Relaxed point defects in CdMg7Cu8P8 (Pm)

Each is one defect in a periodic cell, named by the atoms that it adds and removes. Nearby atoms may have rearranged, and its site needn't be the most stable one. Unless it was free, the lattice is the bulk crystal's, which may come from another functional.

One P vacancy (Cd2Cu16Mg14P15, charge -3), loosely relaxed in r2SCAN:
47
Lattice="-6.513 0 7.093 6.5628 0 7.0933 -6.5379 7.6974 -0.0002" pbc="T T T"
Mg -0.249 1.941 2.3
Mg -6.762 5.757 2.31
P -4.938 3.79 2.73
Cd 1.6 0.012 2.921
Cu -2.488 0.006 3.142
Cu -2.479 3.765 3.163
Cu -4.118 1.922 4.006
Cu -4.031 5.623 4.096
P -1.69 1.883 4.438
P -8.213 5.801 4.437
P -1.647 5.631 4.486
Mg 0.21 3.794 4.888
Mg -6.32 3.911 4.871
Mg -3.291 7.685 5.747
Mg -3.02 0.001 5.872
Mg -3.06 3.788 5.881
P -4.895 1.937 6.288
P 1.57 1.984 6.283
P -4.969 5.729 6.302
Cu -0.838 1.878 6.669
Cu -7.347 1.98 6.706
Cu -0.848 5.699 6.722
Cu -7.376 5.81 6.679
Cu 0.802 0.01 7.453
Cu -5.685 3.852 7.604
Cu 0.866 3.858 7.579
Cu -12.406 7.696 7.589
P -1.736 7.69 7.907
P -8.159 3.84 8.015
P -1.626 3.81 8.02
P -8.189 7.683 8.061
Mg 3.019 1.928 8.395
Mg -3.502 5.757 8.411
Mg -3.544 1.975 8.495
Mg -10.074 5.739 8.498
Mg -0.201 1.918 9.394
Mg -6.742 5.772 9.4
P -4.867 7.688 9.729
P -4.902 3.919 9.85
Cu -2.442 3.944 10.269
Cu -2.277 0.042 10.361
Cu -4.07 5.767 11.135
Cu -3.967 2.07 11.201
P -1.604 2.069 11.576
Cd -6.355 7.69 11.928
Mg -3.047 3.906 12.975
P -4.883 5.772 13.414

One P vacancy (Cd2Cu16Mg14P15, charge +1), loosely relaxed in r2SCAN:
47
Lattice="-6.513 0 7.093 6.5628 0 7.0933 -6.5379 7.6974 -0.0002" pbc="T T T"
Mg -6.795 5.714 2.243
Mg -0.265 1.984 2.261
P -4.894 3.916 2.673
Cu -2.465 3.779 3.134
Cu -9.042 7.692 3.144
Cu -4.079 1.957 4.01
Cu -4.076 5.723 4.022
Cd -5.862 7.693 4.299
P -1.655 1.887 4.426
P -1.731 5.72 4.384
P -8.166 5.804 4.429
Mg 0.161 3.805 4.892
Mg -6.324 3.886 4.862
Mg -3.007 0.008 5.846
Mg -3.07 7.682 5.84
Mg -3.061 3.819 5.859
P -4.922 1.939 6.323
P 1.612 1.945 6.28
P -4.918 5.74 6.301
Cu -7.404 1.969 6.641
Cu -0.907 5.727 6.632
Cu -0.81 1.864 6.66
Cu -7.333 5.793 6.676
Cu -12.372 7.692 7.316
Cu 0.842 3.839 7.536
Cu -5.682 7.688 7.458
Cu -5.68 3.843 7.616
P -8.113 3.845 7.973
P -1.596 3.817 7.976
P -8.169 7.694 8.02
P -1.521 7.679 8.017
Mg 3.121 1.941 8.383
Mg -3.398 1.964 8.441
Mg -3.435 5.732 8.416
Mg -9.942 5.766 8.436
Mg -0.189 1.932 9.341
Mg -6.721 5.759 9.357
P 1.729 0.012 9.697
P -4.84 3.84 9.909
Cu -2.434 0.018 10.265
Cu -2.396 3.933 10.252
Cu -4.035 1.968 11.135
Cu -4.047 5.815 11.155
P -1.696 1.946 11.497
Cd -6.342 7.684 11.785
Mg -3.041 3.882 12.941
P -4.9 5.783 13.435

One P vacancy (Cd2Cu16Mg14P15, charge -1), loosely relaxed in r2SCAN:
47
Lattice="-6.513 0 7.093 6.5628 0 7.0933 -6.5379 7.6974 -0.0002" pbc="T T T"
Mg -6.923 5.748 2.231
Mg -0.356 1.907 2.256
P -4.919 3.996 2.693
Cd 1.557 0.011 3.05
Cu -9.043 7.693 3.131
Cu -2.48 3.754 3.151
Cu -4.123 1.963 3.983
Cu -3.941 5.634 4.149
P -1.708 1.874 4.426
P -8.206 5.819 4.434
P -1.626 5.627 4.459
Mg 0.176 3.75 4.889
Mg -6.325 3.932 4.858
Mg -3.279 7.675 5.812
Mg -3.021 0.015 5.866
Mg -3.07 3.776 5.889
P -4.92 1.936 6.278
P 1.534 1.956 6.293
P -4.974 5.726 6.329
Cu -0.847 1.824 6.644
Cu -7.353 1.952 6.661
Cu -0.843 5.681 6.685
Cu -7.374 5.818 6.667
Cu -5.716 7.677 7.464
Cu -5.832 0.031 7.611
Cu -5.695 3.827 7.623
Cu 0.9 3.849 7.556
P -1.72 7.678 7.894
P -8.134 3.835 7.985
P -1.624 3.788 8.007
P -1.65 0.004 8.07
Mg -3.503 1.944 8.444
Mg 3.056 1.939 8.377
Mg -3.502 5.74 8.417
Mg -9.964 5.789 8.467
Mg -0.197 1.945 9.368
Mg -6.726 5.748 9.39
P 1.672 0.017 9.731
P -4.866 3.802 9.908
Cu -2.454 3.966 10.269
Cu -2.325 0.01 10.392
Cu -4.102 5.832 11.165
Cu -3.914 2.097 11.313
P -1.608 2.013 11.534
Cd -6.345 7.673 11.928
Mg -3.044 3.96 12.98
P -4.9 5.798 13.466

One P vacancy (Cd2Cu16Mg14P15, charge -2, atomic moments summing to 0.5 μB), loosely relaxed in r2SCAN:
47
Lattice="-6.513 0 7.093 6.5628 0 7.0933 -6.5379 7.6974 -0.0002" pbc="T T T"
Mg -0.305 1.928 2.279
Mg -6.839 5.759 2.278
P -4.926 3.888 2.709
Cd 1.566 0.014 2.971
Cu -2.504 0 3.139
Cu -2.475 3.761 3.157
Cu -4.127 1.956 3.987
Cu -3.996 5.628 4.12
P -1.704 1.879 4.434
P -8.223 5.802 4.44
P -1.638 5.624 4.478
Mg 0.191 3.773 4.891
Mg -6.326 3.917 4.865
Mg -3.277 7.676 5.779
Mg -3.017 0.012 5.866
Mg -3.061 3.783 5.885
P -4.905 1.944 6.281
P 1.564 1.963 6.288
P -4.971 5.725 6.313
Cu -0.84 1.87 6.663
Cu -7.354 1.967 6.685
Cu -0.852 5.705 6.713
Cu -7.377 5.806 6.675
Cu -5.741 7.693 7.457
Cu -5.838 0.025 7.598
Cu -5.689 3.843 7.613
Cu 0.866 3.852 7.567
P -1.723 7.686 7.908
P -8.149 3.838 8.003
P -1.623 3.804 8.013
P -8.182 7.691 8.061
Mg 3.039 1.933 8.384
Mg -3.502 5.746 8.411
Mg -3.518 1.96 8.463
Mg -10.007 5.759 8.483
Mg -0.198 1.934 9.386
Mg -6.734 5.757 9.397
P 1.672 0.002 9.727
P -4.883 3.862 9.875
Cu -2.44 3.948 10.268
Cu -2.287 0.008 10.374
Cu -3.945 2.087 11.249
Cu -4.088 5.793 11.15
P -1.613 2.035 11.554
Cd -6.343 7.678 11.931
Mg -3.046 3.93 12.979
P -4.889 5.784 13.449

One Mg vacancy (Cd2Cu16Mg13P16, charge -2), loosely relaxed in r2SCAN:
47
Lattice="-6.513 0 7.093 6.5628 0 7.0933 -6.5379 7.6974 -0.0002" pbc="T T T"
Mg -0.205 1.864 2.289
Mg -6.74 5.822 2.295
P 1.754 0.009 2.646
P -4.906 3.874 2.693
Cu -2.421 0.002 3.146
Cu -2.493 3.786 3.086
Cu -4.091 1.931 3.961
Cu -4.034 5.766 4.031
P -1.674 1.939 4.432
P -1.667 5.663 4.383
P -8.208 5.754 4.427
Mg 0.206 3.849 4.844
Mg -6.336 3.854 4.838
Cd 0.373 0.006 4.854
Mg -3.055 3.863 5.822
Mg -9.579 7.691 5.836
P -4.873 1.957 6.258
P 1.59 2.017 6.283
P -4.957 5.686 6.269
Cu -7.36 1.908 6.671
Cu -0.834 1.939 6.687
Cu -7.384 5.728 6.692
Cu -0.843 5.765 6.674
Cu -5.745 3.817 7.549
Cu -12.19 7.689 7.497
Cu -5.673 7.683 7.516
Cu 0.797 3.875 7.551
P -8.158 3.793 7.979
P -1.619 3.869 7.972
P -8.117 7.684 8.001
P -1.53 7.684 8.002
Mg 3.134 1.804 8.274
Mg -3.412 5.881 8.277
Mg -3.431 1.948 8.404
Mg -9.972 5.756 8.407
Mg -0.178 1.951 9.366
Mg -6.724 5.729 9.368
P 1.711 0.008 9.757
P -4.876 3.842 9.789
Cu -2.455 3.907 10.179
Cu -2.39 0.01 10.309
Cu -4.058 5.761 11.039
Cu -4.014 1.945 11.138
P -1.639 2.023 11.489
Cd -6.46 7.689 11.911
Mg -3.025 3.827 12.92
P -4.854 5.748 13.339

One interstitial P atom (Cd2Cu16Mg14P17, charge +1), loosely relaxed in r2SCAN:
49
Lattice="-6.513 0 7.093 6.5628 0 7.0933 -6.5379 7.6974 -0.0002" pbc="T T T"
Mg -0.137 1.904 2.212
Mg -6.641 5.922 2.337
P 1.704 0.077 2.601
P -4.72 3.831 2.912
Cu -2.198 3.785 3.145
Cu -9.022 7.525 3.062
Cu -4.114 1.722 3.986
Cu -4.245 5.93 3.982
P -1.744 1.768 4.231
P -1.8 5.863 4.18
P -8.293 5.707 4.506
Mg -6.552 3.788 4.828
Cd -6.316 7.631 4.751
Mg 0.182 3.846 4.903
Mg -3.624 3.86 5.382
Mg -3.095 7.665 5.843
Mg -9.64 7.624 5.859
P -4.982 1.886 6.31
P -4.996 5.781 6.315
Cu -0.803 5.92 6.333
Cu -0.818 1.737 6.368
P 1.586 1.953 6.352
Cu -7.457 1.819 6.721
P -1.681 3.831 6.743
Cu -7.467 5.748 6.736
Cu -5.734 3.83 7.513
Cu -12.25 7.648 7.492
Cu -5.718 7.678 7.515
Cu 1.361 3.845 7.754
P -1.586 0.07 7.923
P -1.59 7.538 7.947
P -8.104 3.787 7.974
Mg -3.323 2.106 8.287
Mg -3.356 5.569 8.324
Mg 3.18 1.846 8.426
Mg -9.883 5.783 8.482
P -1.259 3.865 8.775
Mg -6.702 5.797 9.325
Mg -0.114 1.748 9.412
P -4.796 7.626 9.717
P -4.932 3.863 9.808
Cu -2.475 0.133 10.121
Cu -2.699 3.8 10.458
Cu -4.162 1.907 11.147
Cu -4.151 5.75 11.136
P -1.745 1.875 11.599
Cd 0.218 0.036 11.827
Mg -3.089 3.825 13.028
P -4.92 5.728 13.453

One interstitial P atom (Cd2Cu16Mg14P17, charge -1), loosely relaxed in r2SCAN:
49
Lattice="-6.513 0 7.093 6.5628 0 7.0933 -6.5379 7.6974 -0.0002" pbc="T T T"
Mg -6.82 5.742 2.247
Mg -0.191 1.914 2.339
P -4.772 7.687 2.603
P -5.015 3.953 2.731
Cu -2.537 4.058 2.911
P -2.542 1.922 3.758
Cu -4.778 1.931 4.032
Cu -4.072 5.728 4.005
P -1.678 5.652 4.435
P -8.306 5.767 4.371
Cd -6.201 7.381 4.727
P -0.731 1.895 4.84
Mg -6.438 3.874 4.894
Mg 0.397 4.036 4.868
Mg -3.006 0.098 5.736
Mg -3.02 3.69 5.733
Mg -3.101 7.681 5.861
P -4.895 5.669 6.261
P -4.976 1.937 6.354
P 1.755 1.967 6.421
Cu -7.414 5.767 6.643
Cu -0.824 5.709 6.703
Cu -7.457 1.907 6.791
Cu -0.679 1.928 7.035
Cu -5.683 7.615 7.482
Cu -5.72 3.812 7.561
Cu 0.876 3.888 7.608
Cu -12.276 7.685 7.554
P -8.106 3.907 7.901
P -1.594 7.587 7.926
P -1.628 3.819 7.966
P -8.128 7.664 7.966
Mg -3.474 5.647 8.347
Mg -9.987 5.854 8.343
Mg -3.423 1.913 8.394
Mg 3.143 1.946 8.468
Mg -6.772 5.739 9.354
Mg -0.23 1.909 9.473
P -4.968 7.593 9.705
P -4.842 3.841 9.761
Cu -2.61 7.482 10.016
Cu -2.436 3.828 10.213
Cu -8.917 7.642 10.237
Cu -4.066 1.928 11.137
Cu -4.12 5.733 11.072
P -1.706 1.931 11.564
Cd -6.383 7.633 11.945
Mg -3.043 3.844 12.947
P -4.859 5.759 13.367

One interstitial Mg atom (Cd2Cu16Mg15P16, charge +2), loosely relaxed in r2SCAN:
49
Lattice="-6.513 0 7.093 6.5628 0 7.0933 -6.5379 7.6974 -0.0002" pbc="T T T"
Mg -0.129 1.911 2.249
Mg -6.649 5.819 2.205
P -4.777 3.879 2.619
P -4.756 7.689 2.606
Cu -2.382 3.849 3.101
Cu -8.876 7.649 3.085
Mg -4.064 1.891 3.996
Cu -4.021 5.773 3.97
P -1.612 1.942 4.402
P -1.649 5.675 4.39
P -8.14 5.758 4.378
Mg -6.212 4.238 4.721
Mg 0.293 3.818 4.817
Cd -6.232 7.695 4.763
Cu -6.325 1.847 5.219
Mg -3.022 7.65 5.823
Mg -2.868 3.877 5.904
Mg -9.388 7.608 5.895
P 1.674 1.964 6.226
P -4.814 5.72 6.252
P -4.582 1.924 6.419
Cu -0.719 1.916 6.679
Cu -0.795 5.724 6.667
Cu -7.283 5.775 6.656
Cu -7.88 1.945 6.912
Cu -5.675 0.021 7.431
Cu -5.591 7.679 7.442
Cu -5.67 3.773 7.478
Cu 0.903 3.857 7.503
P -1.453 3.831 8.02
P -8.061 3.892 7.973
P -1.503 7.637 7.954
P -7.981 7.67 8.018
Mg 3.078 1.969 8.306
Mg -3.322 5.696 8.366
Mg -9.868 5.808 8.386
Mg -3.218 1.916 8.515
Mg -6.639 5.686 9.269
Mg -0.114 1.896 9.395
P -4.672 7.673 9.613
P -4.779 3.866 9.762
Cu -2.337 3.818 10.235
Cu -8.892 7.672 10.249
Cu -4.194 1.935 11.043
Cu -3.916 5.711 11.053
P -1.745 1.916 11.496
Cd -6.123 7.159 11.692
Mg -2.981 3.868 12.902
P -4.754 5.721 13.36

One interstitial Cu atom (Cd2Cu17Mg14P16, charge +1), loosely relaxed in r2SCAN:
49
Lattice="-6.513 0 7.093 6.5628 0 7.0933 -6.5379 7.6974 -0.0002" pbc="T T T"
Mg -0.141 1.565 2.196
Mg -6.755 5.783 2.277
P -5.012 3.861 2.724
P -4.785 7.676 2.661
Cu -0.601 3.842 2.907
Cu -2.408 0.012 3.125
Cu -2.86 3.86 3.187
Cu -4.148 1.898 4.045
Cu -4.153 5.814 4.033
P -1.668 2.019 4.345
P -1.652 5.666 4.327
P -8.209 5.749 4.417
Cd 0.21 0.002 4.811
Mg -6.355 3.85 4.899
Mg 0.407 3.857 5.066
Mg -3.057 0.007 5.815
Mg -3.061 7.695 5.814
Mg -3.066 3.842 5.857
P -4.906 1.966 6.315
P 1.676 1.971 6.28
P -4.905 5.742 6.293
Cu -0.805 1.931 6.626
Cu -0.821 5.742 6.638
Cu -7.383 1.917 6.671
Cu -7.372 5.77 6.682
Cu 0.931 0.045 7.463
Cu -12.153 7.634 7.467
Cu 0.821 3.845 7.614
Cu -5.719 3.854 7.607
P -1.581 0.038 7.936
P -8.154 3.838 7.945
P -1.578 7.639 7.936
P -1.59 3.837 7.955
Mg 3.117 1.943 8.391
Mg -3.424 1.963 8.403
Mg -3.422 5.741 8.399
Mg -9.955 5.769 8.391
Mg -6.632 6.123 9.297
Mg -0.192 1.906 9.363
P 1.778 0.045 9.746
P -4.813 3.865 9.83
Cu -2.315 3.852 10.211
Cu -8.917 7.695 10.22
Cu -4.01 1.955 11.077
Cu -4.013 5.756 11.068
P -1.654 1.944 11.511
Cd -6.3 7.697 11.907
Mg -2.997 3.851 12.905
P -4.841 5.742 13.364

One interstitial Cd atom (Cd3Cu16Mg14P16, charge +2), loosely relaxed in r2SCAN:
49
Lattice="-6.513 0 7.093 6.5628 0 7.0933 -6.5379 7.6974 -0.0002" pbc="T T T"
Mg -0.106 1.91 2.238
Mg -6.677 5.837 2.213
P -4.815 3.952 2.601
P -4.759 7.695 2.587
Cu -2.342 3.874 3.084
Cu -8.867 7.622 3.076
Cd -3.997 1.914 3.986
Cu -4.032 5.78 3.966
P -1.5 1.946 4.432
P -1.677 5.668 4.406
P -8.152 5.766 4.397
Mg -6.226 4.237 4.729
Mg 0.308 3.84 4.825
Cd -6.202 7.664 4.76
Mg -3.025 7.655 5.827
Mg -2.878 3.863 5.913
Mg -9.408 7.626 5.903
P 1.679 1.964 6.225
P -4.819 5.717 6.246
P -4.656 1.948 6.494
Cu -0.717 1.922 6.701
Cu -0.822 5.723 6.681
Cu -7.301 5.776 6.664
Cu -7.817 1.947 6.881
Cu -5.679 0.002 7.405
Cu -5.611 7.688 7.439
Cu -5.683 3.815 7.502
Cu 0.899 3.852 7.5
P -1.46 3.835 8.021
P -8.073 3.884 7.97
P -1.51 7.645 7.955
P -7.984 7.669 8.022
Mg 3.099 1.962 8.288
Mg -3.326 5.688 8.357
Mg -9.87 5.813 8.381
Mg -3.197 1.919 8.519
Mg -6.67 5.677 9.277
Mg -0.108 1.9 9.394
P -4.7 7.61 9.594
P -4.78 3.871 9.768
Cu -2.327 3.824 10.238
Cu -8.899 7.676 10.255
Cu -4.198 1.929 11.031
Cu -3.912 5.693 11.052
P -1.744 1.917 11.497
Cd -6.133 7.107 11.693
Cu 0.266 1.82 12.236
Mg -2.983 3.859 12.903
P -4.759 5.717 13.36

P in place of one Mg atom (Cd2Cu16Mg13P17, charge +1), loosely relaxed in r2SCAN:
48
Lattice="-6.513 0 7.093 6.5628 0 7.0933 -6.5379 7.6974 -0.0002" pbc="T T T"
Mg -0.17 1.895 2.279
Mg -6.739 5.782 2.268
P 1.72 0.005 2.632
P -4.89 3.847 2.701
Cu -2.405 0.002 3.126
Cu -2.489 3.839 3.091
Cu -4.085 1.948 4.034
Cu -4.093 5.748 3.978
P -1.656 1.976 4.41
P -8.216 5.734 4.368
P -1.667 5.729 4.381
Mg -6.367 3.868 4.822
Mg 0.225 3.872 4.823
Cd -6.369 7.655 4.763
Mg -3.046 3.865 5.818
Mg -9.578 7.658 5.813
Mg -3.045 7.673 5.81
P 1.743 2.046 6.247
P -4.905 1.964 6.281
P -4.91 5.767 6.251
Cu -7.351 1.922 6.68
Cu -0.85 1.943 6.672
Cu -7.363 5.749 6.652
Cu -0.811 5.776 6.662
Cu 0.913 0.053 7.503
Cu -5.727 3.858 7.539
Cu -12.219 7.667 7.495
Cu 0.76 3.828 7.57
P -8.171 3.84 7.948
P -1.532 0.004 7.95
P -1.6 3.845 7.952
P -1.573 7.695 7.962
Mg -3.424 1.938 8.371
Mg -9.985 5.796 8.4
Mg -3.428 5.767 8.389
Mg 3.092 1.878 8.458
Mg -0.194 1.923 9.386
Mg -6.669 5.834 9.37
P 1.742 0.025 9.757
P -4.883 3.868 9.772
Cu -2.404 0.003 10.196
Cu -2.421 3.84 10.174
Cu -4.087 1.913 11.019
Cu -4.049 5.753 11.067
P -1.71 1.988 11.543
Cd 0.209 0.024 11.888
P -3.068 3.647 13.245
P -4.818 5.66 13.345

P in place of one Cu atom (Cd2Cu15Mg14P17, charge +2), loosely relaxed in r2SCAN:
48
Lattice="-6.513 0 7.093 6.5628 0 7.0933 -6.5379 7.6974 -0.0002" pbc="T T T"
Mg -0.1 1.955 2.248
Mg -6.739 5.781 2.234
P -4.846 7.691 2.515
P -4.887 3.857 2.704
Cu -2.49 3.872 3.089
Cu -8.93 7.687 3.138
Cu -4.096 1.969 3.993
Cu -4.139 5.831 3.961
P -1.699 5.711 4.346
P -1.636 1.978 4.382
P -8.238 5.704 4.37
P 2.425 1.861 4.649
Cd -6.365 7.633 4.721
Mg -6.336 3.897 4.843
Mg 0.259 3.873 4.765
Mg -3.092 0.023 5.803
Mg -3.048 3.863 5.81
Mg -2.983 7.509 5.875
P -4.933 1.984 6.237
P -4.92 5.824 6.225
Cu -7.363 1.914 6.624
Cu -0.814 1.93 6.641
P 1.622 1.893 6.625
Cu -0.834 5.716 6.616
Cu -7.403 5.763 6.655
Cu -12.195 7.644 7.392
Cu -5.682 3.925 7.458
Cu 0.799 3.885 7.582
Cu -5.737 7.619 7.589
P -1.571 3.813 7.935
P -8.114 7.693 7.923
P -8.099 3.831 7.952
P -1.533 7.668 7.969
Mg -3.488 1.975 8.406
Mg -9.988 5.76 8.36
Mg -3.462 5.793 8.372
Mg 3.27 1.895 8.509
Mg -0.186 1.921 9.343
Mg -6.7 5.761 9.33
P -4.839 3.957 9.647
P 1.74 0.025 9.801
Cu -2.417 3.866 10.149
Cu -8.955 7.673 10.142
Cu -4.076 5.764 11.057
P -1.795 1.949 11.55
Cd -6.341 7.659 11.858
Mg -3.002 3.979 12.976
P -4.895 5.689 13.322

P in place of one Cu atom (Cd2Cu15Mg14P17, charge +1, atomic moments summing to 0.7 μB), loosely relaxed in r2SCAN:
48
Lattice="-6.513 0 7.093 6.5628 0 7.0933 -6.5379 7.6974 -0.0002" pbc="T T T"
Mg -0.082 1.939 2.241
Mg -6.74 5.788 2.231
P -4.833 7.659 2.476
P -4.901 3.857 2.717
Cu -2.474 3.858 3.093
Cu -8.936 7.691 3.141
Cu -4.117 5.804 3.933
Cu -4.089 1.962 3.998
P -1.617 1.967 4.382
P -8.23 5.72 4.373
P -1.681 5.705 4.354
Cd -6.313 7.641 4.701
P 2.395 1.872 4.76
Mg -6.346 3.894 4.835
Mg 0.296 3.857 4.765
Mg -3.082 0.009 5.804
Mg -3.048 3.866 5.807
Mg -2.996 7.515 5.849
P -4.912 1.986 6.237
P -4.912 5.813 6.205
Cu -7.344 1.921 6.62
Cu -0.853 1.935 6.645
Cu -0.834 5.731 6.617
Cu -7.395 5.776 6.644
P 1.582 1.939 6.716
Cu -5.695 3.935 7.448
Cu -12.208 7.646 7.388
Cu 0.785 3.911 7.582
Cu -5.724 7.618 7.59
P -8.107 3.834 7.948
P -1.587 3.839 7.94
P -8.113 7.688 7.923
P -1.554 7.671 7.962
Mg -9.993 5.742 8.346
Mg -3.488 1.966 8.43
Mg -3.474 5.79 8.363
Mg 3.273 1.9 8.528
Mg -0.195 1.919 9.332
Mg -6.702 5.752 9.331
P -4.845 3.944 9.631
P 1.732 0.011 9.807
Cu -2.416 3.882 10.144
Cu -8.944 7.649 10.13
Cu -4.075 5.758 11.05
P -1.806 1.959 11.541
Cd -6.35 7.679 11.863
Mg -3.003 3.977 12.962
P -4.895 5.687 13.308

P in place of one Cd atom (CdCu16Mg14P17, charge +1), relaxed in r2SCAN:
48
Lattice="-6.513 0 7.093 6.5628 0 7.0933 -6.5379 7.6974 -0.0002" pbc="T T T"
Mg -0.212 1.977 2.168
Mg -6.769 5.786 2.308
P 1.633 0.009 2.678
P -4.832 3.829 2.725
Cu -2.472 0.001 3.135
Cu -2.367 3.73 3.129
Cu -4.13 1.906 3.975
Cu -4.122 5.77 3.994
P -1.55 1.829 4.431
P -1.709 5.693 4.401
P -8.202 5.751 4.408
P 0.361 0.495 4.569
Mg -6.328 3.9 4.85
Mg 0.198 3.897 4.86
Mg -9.543 7.641 5.838
Mg -3.083 3.91 5.869
Mg -3.076 7.64 5.854
P -4.844 1.947 6.247
P 1.563 1.934 6.251
P -4.92 5.781 6.27
Cu -7.343 1.92 6.6
Cu -0.854 1.946 6.74
Cu -7.334 5.775 6.651
Cu -0.832 5.77 6.69
Cu -5.695 0.016 7.502
Cu 0.858 0.004 7.544
Cu -5.624 3.846 7.509
Cu 0.832 3.869 7.592
P -8.112 3.81 7.939
P 4.957 0 7.973
P -1.572 3.839 7.991
P -8.122 7.67 7.99
Mg -3.417 1.941 8.384
Mg 3.118 1.91 8.378
Mg -9.92 5.688 8.391
Mg -3.446 5.74 8.389
Mg -6.712 5.743 9.344
Mg -0.183 1.916 9.387
P -4.879 3.828 9.793
P -4.801 7.694 9.758
Cu -2.438 3.855 10.229
Cu -9.014 7.679 10.217
Cu -4.129 1.907 11.111
Cu -4.046 5.722 11.088
P -1.699 1.922 11.492
Cd -6.324 7.656 11.887
Mg -3.024 3.853 12.902
P -4.875 5.744 13.388

Mg in place of one P atom (Cd2Cu16Mg15P15, charge +1), relaxed in r2SCAN:
48
Lattice="-6.513 0 7.093 6.5628 0 7.0933 -6.5379 7.6974 -0.0002" pbc="T T T"
Mg -0.25 1.897 2.225
Mg -6.867 5.753 2.234
Mg 1.92 0.007 2.597
P -4.893 3.986 2.648
Cu -2.45 3.769 3.112
Cu -9.074 7.692 3.108
Cu -4.158 2.013 3.907
Cu -4.062 5.734 4.061
P -1.71 1.872 4.401
P -1.699 5.654 4.417
P -8.246 5.772 4.43
Mg -6.326 3.907 4.821
Cd -6.206 7.637 4.754
Mg 0.17 3.793 4.876
Mg -3.056 3.828 5.818
Mg -3.14 7.664 5.804
Mg -3.116 0.041 5.861
P -4.95 2.026 6.146
P 1.574 1.981 6.319
P -4.934 5.721 6.356
Cu -7.378 1.935 6.601
Cu -0.856 5.73 6.637
Cu -0.892 1.865 6.663
Cu -7.391 5.794 6.69
Cu -5.715 0.099 7.465
Cu 0.84 3.855 7.54
Cu -5.74 7.693 7.504
Cu -5.706 3.851 7.585
P -1.594 7.669 7.926
P -8.091 3.783 7.96
P -1.603 3.828 7.97
P -8.2 7.681 8.035
Mg -3.494 2.092 8.264
Mg -9.854 5.608 8.314
Mg 3.124 1.906 8.361
Mg -3.446 5.755 8.416
Mg -0.198 1.95 9.348
Mg -6.695 5.738 9.371
P 1.701 0.018 9.702
P -4.842 3.83 9.893
Cu -2.416 3.903 10.226
Cu -8.703 7.657 10.332
Cu -4.111 5.817 11.147
Cu -4.033 2.03 11.226
P -1.705 1.944 11.493
Cd -6.313 7.679 11.876
Mg -3.046 3.889 12.926
P -4.922 5.77 13.405

Mg in place of one P atom (Cd2Cu16Mg15P15, charge +3), loosely relaxed in r2SCAN:
48
Lattice="-6.513 0 7.093 6.5628 0 7.0933 -6.5379 7.6974 -0.0002" pbc="T T T"
Mg -0.302 1.994 2.275
P -4.879 3.934 2.643
Mg -4.67 7.64 2.603
Cu -2.433 3.772 3.104
Cu -9.066 7.677 3.126
Cu -4.111 1.977 3.975
Cu -4.064 5.599 4.057
P -1.714 1.911 4.428
P -1.736 5.71 4.365
P -8.226 5.777 4.441
Cd 0.229 0.007 4.78
Mg 0.159 3.808 4.881
Mg -6.317 3.88 4.853
Mg -3.046 3.818 5.843
Mg -3.079 7.689 5.808
Mg -3.086 0.035 5.87
P -4.944 1.96 6.3
P 1.619 1.968 6.266
P -4.916 5.744 6.284
Cu -7.401 1.935 6.597
Cu -0.895 5.759 6.594
Cu -0.831 1.89 6.68
Cu -7.331 5.765 6.704
Cu -5.825 0.014 7.383
Cu 0.889 3.854 7.514
Cu -5.679 7.693 7.503
Cu -5.662 3.85 7.612
P -8.062 3.791 7.941
P -1.553 3.846 7.943
P -8.149 7.689 8
P -1.533 7.672 7.998
Mg -9.801 5.586 8.317
Mg 3.135 1.92 8.363
Mg -3.334 2.111 8.357
Mg -3.436 5.755 8.4
Mg -0.16 1.954 9.34
Mg -0.324 5.675 9.331
Mg -6.689 5.769 9.369
P 1.734 0.039 9.701
P -4.826 3.865 9.902
Cu -2.388 3.927 10.232
Cu -2.206 0.031 10.253
Cu -4.047 2.016 11.132
Cu -4.089 5.839 11.159
P -1.699 1.947 11.478
Cd -6.303 7.695 11.815
Mg -3.037 3.867 12.913
P -4.919 5.8 13.45

Mg in place of one P atom (Cd2Cu16Mg15P15, charge -1), loosely relaxed in r2SCAN:
48
Lattice="-6.513 0 7.093 6.5628 0 7.0933 -6.5379 7.6974 -0.0002" pbc="T T T"
Mg -0.297 1.849 2.246
Mg -6.866 5.847 2.28
P -4.907 4.044 2.626
Mg 1.847 0.03 2.732
Cu -2.468 3.8 3.093
Cu -9.125 7.695 3.128
Cu -4.175 2.072 3.912
Cu -3.964 5.697 4.075
P -1.756 1.923 4.386
P -1.613 5.638 4.413
P -8.322 5.714 4.448
Cd -6.325 7.566 4.737
Mg 0.208 3.789 4.845
Mg -6.276 3.919 4.82
Mg -3.02 3.815 5.831
Mg -3.159 7.666 5.767
Mg -3.086 0.03 5.862
P -4.884 1.986 6.191
P 1.616 1.967 6.229
P -4.897 5.687 6.353
Cu -0.823 1.877 6.607
Cu -7.296 1.957 6.637
Cu -0.817 5.721 6.665
Cu -7.398 5.752 6.702
Cu -5.722 0.069 7.522
Cu 0.887 3.855 7.498
Cu -5.722 7.684 7.472
Cu -5.685 3.82 7.594
P -1.665 7.681 7.91
P -8.113 3.787 7.964
P -1.571 3.82 7.96
P -8.114 7.696 8.014
Mg 3.081 1.92 8.339
Mg -3.427 1.99 8.318
Mg -9.855 5.705 8.342
Mg -3.443 5.732 8.418
Mg -0.159 1.967 9.341
Mg -6.67 5.737 9.371
P 1.682 0.027 9.698
P -4.859 3.747 9.855
Cu -2.409 3.904 10.187
Cu -2.223 0.042 10.334
Cu -4.139 5.758 11.123
Cu -3.826 2.05 11.188
P -1.538 2.045 11.512
Cd -6.328 7.688 11.89
Mg -3.042 3.895 12.943
P -4.902 5.795 13.411
